Relaxed structures from a DFT study of a C dangling bond (backed by three C) near the interface of SiO2 on diamond(111)

They can include metastable forms and reference structures, such as a clean host or a free molecule. Learned potentials proposed many of the starting structures, and made any amorphous part.

A reaction's end (C200H5O66Si24, net moment 1 μB), relaxed in HSE06:
295
Lattice="10.0686 0 0 1.2586 10.8996 0 0.5318 0.5294 20.6019" pbc="T T T"
C 0.136 0.129 0.711
C 2.665 0.126 0.728
C 5.168 0.109 0.678
C 7.687 0.122 0.702
C 1.39 2.316 0.725
C 3.91 2.311 0.693
C 6.428 2.303 0.697
C 8.961 2.307 0.746
C 2.638 4.502 0.742
C 5.165 4.496 0.71
C 7.694 4.477 0.709
C 1.374 6.657 0.698
C 3.896 6.686 0.741
C 6.421 6.676 0.725
C 7.674 8.833 0.722
C 10.196 8.836 0.69
C 2.659 8.853 0.7
C 10.2 4.483 0.77
C 8.93 6.642 0.751
C 5.165 8.844 0.753
C 2.654 1.581 1.227
C 5.168 1.574 1.184
C 7.688 1.574 1.228
C 10.208 1.579 1.236
C 3.909 3.766 1.226
C 6.423 3.76 1.215
C 2.638 5.949 1.228
C 7.674 5.93 1.229
C 1.392 8.118 1.2
C 3.908 8.13 1.245
C 6.418 8.121 1.245
C 8.936 8.111 1.23
C 2.653 10.301 1.244
C 5.173 10.294 1.231
C 7.684 10.294 1.232
C 10.202 10.294 1.203
C 1.384 3.765 1.264
C 8.95 3.761 1.261
C 5.162 5.946 1.252
C 10.197 5.928 1.259
C 5.167 1.577 2.747
C 2.653 1.582 2.768
C 7.683 1.575 2.764
C 10.206 1.578 2.772
C 1.393 3.758 2.787
C 3.909 3.76 2.766
C 6.423 3.758 2.762
C 8.939 3.758 2.784
C 2.642 5.945 2.77
C 5.164 5.94 2.779
C 7.677 5.932 2.771
C 10.202 5.94 2.784
C 1.391 8.119 2.755
C 3.902 8.124 2.776
C 6.427 8.118 2.776
C 8.942 8.118 2.768
C 2.652 10.3 2.773
C 5.173 10.304 2.769
C 7.684 10.298 2.767
C 10.201 10.294 2.754
C 8.943 0.849 3.273
C 1.394 0.854 3.283
C 3.912 0.856 3.276
C 6.424 0.852 3.273
C 2.652 3.033 3.287
C 5.166 3.03 3.272
C 7.681 3.03 3.282
C 10.201 3.03 3.292
C 1.391 5.214 3.293
C 3.904 5.213 3.28
C 6.421 5.21 3.284
C 8.94 5.212 3.289
C 2.646 7.395 3.281
C 5.164 7.395 3.286
C 7.683 7.39 3.282
C 10.202 7.394 3.281
C 1.39 9.571 3.272
C 3.91 9.576 3.284
C 6.427 9.573 3.283
C 8.944 9.571 3.276
C 8.941 0.849 4.812
C 1.392 0.854 4.817
C 3.911 0.856 4.817
C 6.424 0.853 4.813
C 2.652 3.032 4.824
C 5.166 3.029 4.816
C 7.68 3.029 4.818
C 10.2 3.03 4.823
C 1.393 5.214 4.825
C 3.905 5.211 4.817
C 6.423 5.21 4.818
C 8.941 5.213 4.82
C 2.647 7.393 4.817
C 5.166 7.393 4.818
C 7.685 7.391 4.817
C 10.204 7.394 4.818
C 1.39 9.571 4.811
C 3.91 9.575 4.819
C 6.428 9.574 4.816
C 8.945 9.572 4.815
C 1.391 2.305 5.334
C 3.908 2.307 5.336
C 6.423 2.303 5.33
C 8.939 2.301 5.329
C 2.651 4.487 5.336
C 5.163 4.483 5.328
C 7.681 4.484 5.327
C 10.201 4.486 5.33
C 1.393 6.668 5.334
C 3.906 6.663 5.328
C 6.425 6.666 5.328
C 8.943 6.666 5.329
C 2.648 8.847 5.325
C 5.169 8.847 5.327
C 7.686 8.847 5.326
C 10.204 8.846 5.329
C 3.909 11.029 5.329
C 6.427 11.028 5.327
C 8.941 11.025 5.327
C 11.458 11.025 5.324
C 1.39 2.304 6.87
C 3.905 2.307 6.878
C 6.423 2.303 6.869
C 8.939 2.301 6.866
C 2.651 4.487 6.874
C 5.164 4.484 6.866
C 7.682 4.485 6.858
C 10.201 4.486 6.861
C 1.394 6.667 6.871
C 3.908 6.662 6.864
C 6.428 6.667 6.863
C 8.945 6.665 6.861
C 2.649 8.846 6.86
C 5.171 8.847 6.859
C 7.688 8.848 6.861
C 10.206 8.844 6.867
C 3.908 11.029 6.866
C 6.428 11.028 6.863
C 8.941 11.024 6.869
C 11.457 11.025 6.86
C 2.644 1.58 7.392
C 5.164 1.579 7.386
C 7.679 1.574 7.388
C 10.199 1.575 7.379
C 1.391 3.76 7.375
C 3.905 3.761 7.394
C 6.424 3.759 7.37
C 8.94 3.756 7.364
C 2.649 5.941 7.391
C 5.17 5.936 7.375
C 7.682 5.94 7.372
C 10.206 5.939 7.375
C 1.397 8.117 7.388
C 3.907 8.115 7.357
C 6.434 8.125 7.374
C 8.946 8.117 7.369
C 2.644 10.302 7.366
C 5.172 10.302 7.365
C 7.682 10.3 7.382
C 10.202 10.297 7.378
C 2.64 1.579 8.942
C 5.158 1.579 8.927
C 7.68 1.575 8.938
C 10.197 1.576 8.918
C 1.387 3.76 8.905
C 3.905 3.762 8.945
C 6.426 3.759 8.898
C 8.941 3.764 8.887
C 2.649 5.943 8.942
C 5.177 5.942 8.912
C 7.692 5.935 8.906
C 10.199 5.934 8.908
C 1.401 8.114 8.942
C 3.913 8.129 8.893
C 6.438 8.126 8.913
C 8.947 8.114 8.896
C 2.654 10.293 8.913
C 5.159 10.296 8.908
C 7.681 10.3 8.928
C 10.202 10.295 8.915
C 3.91 9.571 9.283
C 3.888 0.848 9.434
C 8.936 0.849 9.439
C 5.162 3.032 9.435
C 7.696 3.035 9.414
C 10.185 3.034 9.406
C 1.38 5.215 9.442
C 3.914 5.22 9.447
C 6.439 5.215 9.43
C 8.944 5.208 9.389
C 5.186 7.413 9.385
C 7.692 7.382 9.427
C 10.208 7.379 9.428
C 1.4 9.562 9.437
C 6.416 9.574 9.446
C 8.943 9.57 9.42
C 1.387 0.843 9.45
C 6.416 0.852 9.457
C 2.64 3.035 9.457
C 2.669 7.403 9.457
H 8.942 5.2 10.473
O 3.828 0.824 10.828
O 8.921 0.841 10.836
O 5.162 3.029 10.84
O 7.745 3.057 10.809
O 10.132 3.054 10.799
O 6.488 5.211 10.85
O 7.714 7.337 10.836
O 10.21 7.332 10.831
O 5.233 7.478 10.756
O 1.434 9.537 10.84
O 8.945 9.571 10.821
O 1.393 0.808 10.866
O 6.396 0.853 10.873
O 2.623 3.043 10.867
O 1.325 5.221 10.856
O 3.935 5.24 10.859
O 2.725 7.455 10.877
O 6.37 9.576 10.863
Si 1.321 3.743 11.505
Si 6.462 3.72 11.48
Si 4.038 6.728 11.479
Si 8.968 8.109 11.48
Si 6.354 11.049 11.535
Si 11.423 10.994 11.519
H 3.833 9.598 12.313
O 4.485 6.767 13.004
H 3.785 9.489 13.047
O 6.543 3.6 13.062
O 1.079 3.668 13.077
O 9.03 8.252 13.063
O 11.304 10.931 13.111
O 6.219 11.111 13.138
O 7.183 6.799 14.089
Si 5.564 6.555 14.187
Si 5.862 3.618 14.526
Si 8.493 7.715 14.478
O 4.781 2.416 14.648
Si 0.839 3.338 14.635
Si 4.889 0.787 14.663
O 5.193 5.067 14.701
Si 11.478 11.157 14.701
O 0.742 1.75 14.904
O 9.522 3.928 15.23
O 9.754 6.953 15.183
O 6.32 0.544 15.336
O 2.117 4.034 15.337
O 5.131 7.62 15.288
O 2.522 10.153 15.304
O 8.192 8.949 15.493
O 10.096 10.866 15.498
O 4.988 10.971 15.554
O 7.001 3.582 15.655
Si 8.618 10.435 16.011
Si 8.351 4.12 16.332
Si 3.742 10.278 16.354
O 3.213 6.265 16.506
Si 2.374 4.897 16.673
Si 9.852 6.469 16.735
Si 4.414 7.33 16.686
O 8.424 5.672 16.866
O 10.973 5.375 17.147
O 3.974 8.833 17.06
O 8.434 10.598 17.618
O 8.457 3.266 17.693
O 3.089 3.856 17.688
O 5.505 6.682 17.694
O 10.259 7.749 17.669
O 3.287 11.139 17.654
Si 10.625 7.857 19.244
Si 8.259 10.769 19.208
Si 3.21 10.894 19.241
Si 8.287 3.497 19.262
Si 3.172 3.622 19.266
Si 5.662 6.54 19.274
O 3.243 0.649 19.931
O 5.69 0.576 19.858
O 8.229 0.648 19.897
O 0.668 0.671 19.914
O 6.968 2.824 19.893
O 1.897 2.889 19.917
O 4.442 2.859 19.884
O 8.277 4.991 19.893
O 5.69 5.05 19.892
O 1.862 7.139 19.877
O 6.937 7.259 19.921
O 8.178 9.327 19.919
O 10.71 9.345 19.867
O 3.24 9.402 19.883
O 9.559 2.848 19.963
O 3.123 5.071 19.951
O 9.43 7.099 19.97
O 4.416 7.277 19.951
H 10.732 5.009 20.289
H 5.697 9.371 20.27

A reaction's end (C200H5O66Si24, net moment 1 μB), relaxed in HSE06:
295
Lattice="10.0686 0 0 1.2586 10.8996 0 0.5318 0.5294 20.6019" pbc="T T T"
C 0.137 0.129 0.711
C 2.665 0.126 0.728
C 5.168 0.11 0.679
C 7.687 0.122 0.703
C 1.39 2.316 0.726
C 3.91 2.312 0.693
C 6.428 2.303 0.698
C 8.962 2.307 0.746
C 2.638 4.502 0.743
C 5.165 4.497 0.711
C 7.694 4.477 0.709
C 1.374 6.658 0.699
C 3.896 6.686 0.742
C 6.421 6.676 0.725
C 7.675 8.833 0.722
C 10.197 8.837 0.691
C 2.659 8.854 0.701
C 10.201 4.483 0.771
C 8.93 6.642 0.751
C 5.166 8.844 0.753
C 2.655 1.582 1.227
C 5.168 1.575 1.184
C 7.688 1.574 1.229
C 10.209 1.579 1.236
C 3.909 3.766 1.227
C 6.424 3.76 1.216
C 2.639 5.949 1.228
C 7.675 5.93 1.23
C 1.392 8.119 1.2
C 3.909 8.13 1.245
C 6.418 8.121 1.246
C 8.936 8.111 1.231
C 2.654 10.301 1.244
C 5.173 10.294 1.232
C 7.684 10.294 1.232
C 10.202 10.294 1.203
C 1.384 3.766 1.264
C 8.95 3.761 1.261
C 5.162 5.946 1.253
C 10.197 5.928 1.259
C 5.167 1.577 2.747
C 2.654 1.582 2.768
C 7.684 1.576 2.765
C 10.207 1.578 2.772
C 1.393 3.758 2.788
C 3.91 3.76 2.767
C 6.424 3.758 2.762
C 8.939 3.758 2.784
C 2.642 5.945 2.77
C 5.164 5.941 2.779
C 7.678 5.933 2.771
C 10.202 5.941 2.784
C 1.392 8.119 2.756
C 3.903 8.124 2.776
C 6.427 8.118 2.776
C 8.943 8.118 2.768
C 2.652 10.3 2.774
C 5.173 10.305 2.769
C 7.684 10.299 2.767
C 10.202 10.294 2.754
C 8.943 0.849 3.273
C 1.394 0.854 3.283
C 3.912 0.856 3.277
C 6.425 0.852 3.273
C 2.652 3.033 3.287
C 5.167 3.03 3.272
C 7.681 3.03 3.282
C 10.201 3.03 3.292
C 1.391 5.214 3.293
C 3.904 5.214 3.281
C 6.422 5.21 3.284
C 8.94 5.212 3.289
C 2.647 7.396 3.282
C 5.165 7.395 3.287
C 7.683 7.39 3.282
C 10.203 7.394 3.281
C 1.391 9.571 3.273
C 3.911 9.576 3.285
C 6.427 9.574 3.283
C 8.944 9.571 3.276
C 8.942 0.849 4.812
C 1.393 0.854 4.818
C 3.911 0.856 4.817
C 6.424 0.853 4.813
C 2.652 3.033 4.824
C 5.166 3.03 4.815
C 7.681 3.029 4.817
C 10.201 3.03 4.823
C 1.393 5.214 4.824
C 3.906 5.212 4.817
C 6.423 5.211 4.818
C 8.941 5.213 4.819
C 2.648 7.394 4.817
C 5.166 7.393 4.819
C 7.686 7.392 4.817
C 10.204 7.395 4.818
C 1.391 9.572 4.812
C 3.91 9.576 4.819
C 6.428 9.574 4.816
C 8.945 9.573 4.815
C 1.392 2.305 5.333
C 3.908 2.307 5.335
C 6.424 2.303 5.329
C 8.94 2.301 5.328
C 2.651 4.487 5.335
C 5.164 4.484 5.327
C 7.682 4.485 5.327
C 10.202 4.486 5.33
C 1.393 6.668 5.333
C 3.907 6.665 5.329
C 6.425 6.667 5.328
C 8.944 6.666 5.328
C 2.648 8.847 5.326
C 5.169 8.847 5.328
C 7.686 8.848 5.326
C 10.204 8.846 5.329
C 3.91 11.029 5.33
C 6.427 11.028 5.328
C 8.942 11.025 5.327
C 11.459 11.025 5.324
C 1.391 2.305 6.869
C 3.906 2.307 6.877
C 6.423 2.303 6.868
C 8.94 2.301 6.864
C 2.651 4.488 6.873
C 5.165 4.484 6.865
C 7.683 4.486 6.857
C 10.202 4.486 6.86
C 1.395 6.667 6.87
C 3.909 6.664 6.865
C 6.428 6.668 6.862
C 8.945 6.665 6.861
C 2.65 8.847 6.86
C 5.17 8.848 6.859
C 7.688 8.849 6.86
C 10.206 8.845 6.867
C 3.908 11.028 6.866
C 6.426 11.028 6.864
C 8.942 11.024 6.867
C 11.459 11.025 6.86
C 2.645 1.58 7.39
C 5.165 1.579 7.384
C 7.68 1.574 7.386
C 10.2 1.576 7.377
C 1.391 3.76 7.374
C 3.906 3.762 7.392
C 6.424 3.759 7.369
C 8.941 3.756 7.363
C 2.65 5.941 7.39
C 5.171 5.937 7.375
C 7.682 5.94 7.37
C 10.206 5.94 7.374
C 1.398 8.117 7.387
C 3.908 8.119 7.364
C 6.435 8.126 7.373
C 8.946 8.118 7.368
C 2.647 10.301 7.371
C 5.17 10.301 7.371
C 7.682 10.301 7.381
C 10.203 10.297 7.377
C 2.641 1.58 8.939
C 5.16 1.58 8.925
C 7.68 1.576 8.935
C 10.196 1.577 8.916
C 1.388 3.761 8.903
C 3.905 3.762 8.943
C 6.427 3.76 8.897
C 8.941 3.764 8.886
C 2.649 5.942 8.941
C 5.178 5.941 8.911
C 7.692 5.935 8.905
C 10.199 5.934 8.907
C 1.401 8.114 8.94
C 3.914 8.13 8.886
C 6.439 8.126 8.911
C 8.948 8.115 8.895
C 2.655 10.294 8.903
C 5.159 10.297 8.899
C 7.682 10.3 8.926
C 10.201 10.295 8.913
C 1.386 0.843 9.444
C 3.89 0.848 9.428
C 8.936 0.85 9.436
C 5.163 3.033 9.433
C 7.697 3.035 9.412
C 10.186 3.034 9.405
C 1.381 5.215 9.44
C 3.914 5.219 9.445
C 6.44 5.215 9.429
C 8.944 5.209 9.388
C 5.185 7.412 9.381
C 7.692 7.382 9.426
C 10.208 7.379 9.427
C 1.4 9.564 9.431
C 3.91 9.572 9.386
C 6.416 9.576 9.441
C 8.943 9.571 9.418
C 6.418 0.853 9.455
C 2.64 3.035 9.455
C 2.67 7.402 9.453
H 8.943 5.2 10.472
H 3.91 9.566 10.47
O 3.831 0.826 10.825
O 8.92 0.843 10.835
O 5.163 3.029 10.838
O 7.747 3.058 10.806
O 10.132 3.054 10.798
O 6.488 5.211 10.849
O 7.714 7.338 10.835
O 10.211 7.332 10.83
O 5.232 7.476 10.754
O 1.436 9.538 10.838
O 8.946 9.572 10.821
O 1.393 0.808 10.863
O 6.4 0.855 10.872
O 2.623 3.042 10.866
O 1.326 5.221 10.856
O 3.936 5.236 10.859
O 2.725 7.452 10.877
O 6.37 9.578 10.861
Si 1.321 3.742 11.504
Si 6.463 3.719 11.478
Si 4.039 6.723 11.477
Si 8.969 8.11 11.479
Si 11.421 10.996 11.515
Si 6.358 11.052 11.532
H 3.816 9.542 12.739
O 4.481 6.784 13.003
O 6.547 3.596 13.059
O 1.079 3.667 13.076
O 9.031 8.253 13.061
O 11.317 10.926 13.107
O 6.208 11.106 13.135
O 7.182 6.8 14.084
Si 5.563 6.558 14.183
Si 5.861 3.618 14.521
Si 8.493 7.715 14.476
O 4.781 2.415 14.643
Si 0.837 3.337 14.634
Si 4.886 0.786 14.661
O 5.189 5.067 14.685
Si 11.478 11.155 14.7
O 0.739 1.749 14.901
O 9.52 3.926 15.229
O 9.753 6.953 15.182
O 6.317 0.541 15.332
O 2.115 4.031 15.337
O 5.135 7.618 15.291
O 2.519 10.151 15.305
O 8.19 8.947 15.492
O 10.093 10.864 15.491
O 4.985 10.971 15.552
O 6.997 3.588 15.655
Si 8.617 10.434 16.009
Si 8.349 4.122 16.331
Si 3.741 10.276 16.353
O 3.215 6.262 16.502
Si 2.374 4.896 16.672
Si 9.852 6.47 16.734
Si 4.414 7.328 16.686
O 8.424 5.673 16.865
O 10.973 5.376 17.145
O 3.973 8.831 17.059
O 8.434 10.599 17.616
O 8.455 3.267 17.692
O 3.088 3.856 17.688
O 5.504 6.68 17.695
O 10.259 7.75 17.669
O 3.288 11.137 17.654
Si 10.625 7.857 19.244
Si 8.259 10.769 19.207
Si 3.211 10.894 19.241
Si 8.286 3.497 19.262
Si 3.172 3.622 19.267
Si 5.662 6.54 19.276
O 3.243 0.65 19.931
O 5.69 0.576 19.858
O 8.229 0.649 19.897
O 0.668 0.671 19.914
O 6.968 2.825 19.894
O 1.897 2.889 19.917
O 4.442 2.859 19.884
O 8.277 4.991 19.893
O 5.69 5.05 19.893
O 1.862 7.139 19.878
O 6.937 7.259 19.921
O 8.178 9.328 19.919
O 10.71 9.345 19.867
O 3.241 9.402 19.884
O 9.559 2.849 19.963
O 3.123 5.071 19.951
O 9.43 7.1 19.97
O 4.416 7.277 19.952
H 10.733 5.01 20.289
H 5.697 9.371 20.271

A reaction's end (C200H3O66Si24, net moment 1 μB), relaxed in HSE06:
293
Lattice="10.0686 0 0 1.2586 10.8996 0 0.5318 0.5294 20.6019" pbc="T T T"
C 0.136 0.129 0.712
C 2.664 0.126 0.729
C 5.168 0.109 0.679
C 7.687 0.122 0.703
C 1.39 2.316 0.727
C 3.909 2.311 0.694
C 6.427 2.303 0.699
C 8.961 2.307 0.747
C 2.638 4.502 0.744
C 5.164 4.496 0.713
C 7.694 4.477 0.711
C 1.374 6.658 0.7
C 3.896 6.686 0.743
C 6.42 6.676 0.727
C 7.674 8.833 0.723
C 10.196 8.836 0.692
C 2.659 8.853 0.702
C 10.2 4.483 0.772
C 8.93 6.641 0.752
C 5.165 8.844 0.754
C 2.654 1.581 1.229
C 5.167 1.574 1.185
C 7.688 1.574 1.23
C 10.208 1.579 1.237
C 3.909 3.766 1.228
C 6.423 3.76 1.217
C 2.638 5.949 1.23
C 7.674 5.93 1.231
C 1.392 8.118 1.202
C 3.908 8.13 1.247
C 6.418 8.121 1.247
C 8.936 8.111 1.232
C 2.653 10.301 1.246
C 5.173 10.294 1.233
C 7.684 10.294 1.233
C 10.202 10.294 1.204
C 1.384 3.765 1.265
C 8.95 3.761 1.262
C 5.162 5.946 1.254
C 10.197 5.928 1.261
C 5.167 1.577 2.748
C 2.653 1.582 2.769
C 7.683 1.575 2.765
C 10.206 1.578 2.773
C 1.393 3.758 2.789
C 3.909 3.76 2.768
C 6.423 3.758 2.764
C 8.939 3.758 2.786
C 2.642 5.945 2.772
C 5.164 5.94 2.781
C 7.677 5.932 2.772
C 10.202 5.941 2.785
C 1.391 8.119 2.757
C 3.903 8.124 2.777
C 6.427 8.118 2.777
C 8.942 8.118 2.77
C 2.652 10.3 2.775
C 5.173 10.304 2.77
C 7.684 10.298 2.768
C 10.201 10.294 2.755
C 8.943 0.849 3.274
C 1.394 0.854 3.284
C 3.911 0.856 3.278
C 6.424 0.852 3.274
C 2.652 3.033 3.289
C 5.166 3.03 3.273
C 7.681 3.03 3.283
C 10.201 3.03 3.293
C 1.391 5.214 3.295
C 3.904 5.213 3.282
C 6.421 5.21 3.285
C 8.94 5.212 3.291
C 2.646 7.395 3.283
C 5.164 7.395 3.288
C 7.683 7.39 3.284
C 10.202 7.394 3.283
C 1.39 9.571 3.273
C 3.91 9.576 3.286
C 6.427 9.573 3.284
C 8.944 9.571 3.277
C 8.941 0.849 4.813
C 1.392 0.854 4.819
C 3.911 0.856 4.818
C 6.424 0.853 4.814
C 2.652 3.032 4.825
C 5.166 3.029 4.817
C 7.68 3.029 4.819
C 10.2 3.03 4.825
C 1.393 5.214 4.826
C 3.906 5.211 4.818
C 6.423 5.21 4.819
C 8.941 5.213 4.821
C 2.647 7.393 4.818
C 5.166 7.393 4.82
C 7.685 7.391 4.818
C 10.204 7.394 4.819
C 1.39 9.572 4.812
C 3.91 9.575 4.82
C 6.428 9.574 4.817
C 8.945 9.573 4.816
C 1.391 2.305 5.335
C 3.908 2.307 5.337
C 6.423 2.303 5.331
C 8.939 2.301 5.33
C 2.651 4.487 5.337
C 5.163 4.483 5.329
C 7.681 4.484 5.328
C 10.201 4.486 5.331
C 1.393 6.668 5.335
C 3.906 6.663 5.329
C 6.425 6.666 5.329
C 8.943 6.666 5.329
C 2.648 8.847 5.326
C 5.169 8.847 5.327
C 7.686 8.848 5.327
C 10.204 8.846 5.33
C 3.909 11.029 5.33
C 6.427 11.028 5.328
C 8.941 11.025 5.328
C 11.458 11.025 5.324
C 1.39 2.305 6.871
C 3.906 2.307 6.88
C 6.423 2.303 6.87
C 8.939 2.301 6.867
C 2.651 4.488 6.876
C 5.164 4.484 6.867
C 7.683 4.485 6.859
C 10.201 4.486 6.862
C 1.394 6.667 6.871
C 3.908 6.662 6.865
C 6.428 6.667 6.863
C 8.945 6.665 6.862
C 2.649 8.846 6.86
C 5.171 8.847 6.859
C 7.688 8.849 6.862
C 10.206 8.845 6.868
C 3.908 11.029 6.866
C 6.427 11.029 6.864
C 8.941 11.024 6.869
C 11.457 11.026 6.86
C 2.644 1.581 7.392
C 5.164 1.579 7.387
C 7.679 1.574 7.389
C 10.199 1.576 7.38
C 1.391 3.76 7.376
C 3.905 3.762 7.395
C 6.424 3.759 7.371
C 8.941 3.756 7.365
C 2.65 5.941 7.392
C 5.17 5.936 7.376
C 7.682 5.94 7.372
C 10.206 5.939 7.375
C 1.397 8.117 7.388
C 3.908 8.115 7.357
C 6.435 8.125 7.374
C 8.946 8.118 7.369
C 2.644 10.303 7.366
C 5.173 10.303 7.365
C 7.682 10.301 7.383
C 10.202 10.297 7.378
C 2.64 1.58 8.942
C 5.158 1.579 8.928
C 7.68 1.575 8.939
C 10.197 1.576 8.919
C 1.388 3.761 8.905
C 3.905 3.763 8.947
C 6.427 3.759 8.899
C 8.941 3.764 8.887
C 2.649 5.944 8.944
C 5.177 5.942 8.914
C 7.692 5.935 8.907
C 10.199 5.934 8.908
C 1.401 8.114 8.941
C 3.914 8.13 8.893
C 6.438 8.126 8.912
C 8.947 8.115 8.896
C 2.655 10.294 8.914
C 5.159 10.297 8.909
C 7.68 10.3 8.929
C 10.202 10.295 8.915
C 3.91 9.571 9.283
C 3.887 0.849 9.434
C 8.937 0.849 9.44
C 5.162 3.033 9.436
C 7.696 3.035 9.413
C 10.186 3.034 9.407
C 1.38 5.215 9.443
C 6.44 5.215 9.431
C 8.944 5.208 9.389
C 5.186 7.413 9.384
C 7.692 7.382 9.428
C 10.208 7.379 9.428
C 1.4 9.562 9.436
C 6.415 9.574 9.446
C 8.943 9.571 9.42
C 1.387 0.844 9.45
C 6.416 0.852 9.46
C 2.64 3.036 9.458
C 3.914 5.221 9.45
C 2.668 7.405 9.457
H 8.942 5.2 10.474
O 3.826 0.825 10.828
O 8.922 0.84 10.838
O 5.162 3.03 10.841
O 7.747 3.055 10.807
O 10.132 3.054 10.799
O 7.714 7.337 10.836
O 10.21 7.332 10.831
O 5.234 7.478 10.755
O 1.435 9.536 10.84
O 8.945 9.571 10.822
O 1.395 0.808 10.866
O 6.394 0.852 10.877
O 2.623 3.045 10.869
O 1.325 5.222 10.857
O 3.936 5.245 10.864
O 6.489 5.209 10.852
O 2.723 7.461 10.877
O 6.368 9.575 10.863
Si 1.32 3.743 11.507
Si 6.465 3.717 11.48
Si 4.036 6.737 11.479
Si 8.969 8.11 11.48
Si 6.349 11.046 11.535
Si 11.427 10.992 11.517
O 4.473 6.816 13.007
O 6.554 3.588 13.061
O 1.075 3.668 13.078
O 9.031 8.254 13.063
O 11.327 10.919 13.109
O 6.195 11.098 13.138
O 7.18 6.802 14.08
Si 5.559 6.565 14.178
Si 5.858 3.621 14.517
Si 8.49 7.715 14.476
O 4.782 2.414 14.642
Si 0.832 3.336 14.636
Si 4.888 0.784 14.662
O 5.18 5.069 14.66
Si 11.484 11.15 14.7
O 0.736 1.748 14.903
O 9.514 3.925 15.231
O 9.751 6.952 15.182
O 6.326 0.543 15.323
O 2.11 4.029 15.339
O 5.142 7.615 15.298
O 2.53 10.15 15.301
O 8.188 8.947 15.494
O 10.1 10.856 15.493
O 4.994 10.97 15.563
O 6.986 3.603 15.66
Si 8.619 10.433 16.007
Si 8.344 4.125 16.333
Si 3.746 10.274 16.356
O 3.217 6.259 16.501
Si 2.372 4.895 16.672
Si 9.851 6.471 16.735
Si 4.415 7.325 16.689
O 8.423 5.676 16.869
O 10.972 5.378 17.146
O 3.974 8.828 17.063
O 8.432 10.601 17.615
O 8.45 3.268 17.693
O 3.086 3.855 17.69
O 5.503 6.675 17.697
O 10.259 7.751 17.67
O 3.287 11.134 17.655
Si 10.625 7.857 19.245
Si 8.259 10.77 19.207
Si 3.21 10.893 19.242
Si 8.285 3.497 19.263
Si 3.171 3.622 19.268
Si 5.662 6.538 19.278
O 3.242 0.649 19.933
O 5.689 0.576 19.859
O 8.228 0.648 19.898
O 0.668 0.671 19.915
O 6.967 2.824 19.895
O 1.896 2.889 19.919
O 4.441 2.859 19.885
O 5.689 5.049 19.895
O 8.276 4.991 19.895
O 1.861 7.139 19.879
O 6.936 7.259 19.922
O 8.178 9.328 19.919
O 10.71 9.345 19.869
O 3.24 9.401 19.886
O 9.558 2.849 19.963
O 3.123 5.071 19.953
O 9.43 7.099 19.972
O 4.416 7.277 19.953
H 10.732 5.009 20.29
H 5.697 9.371 20.272
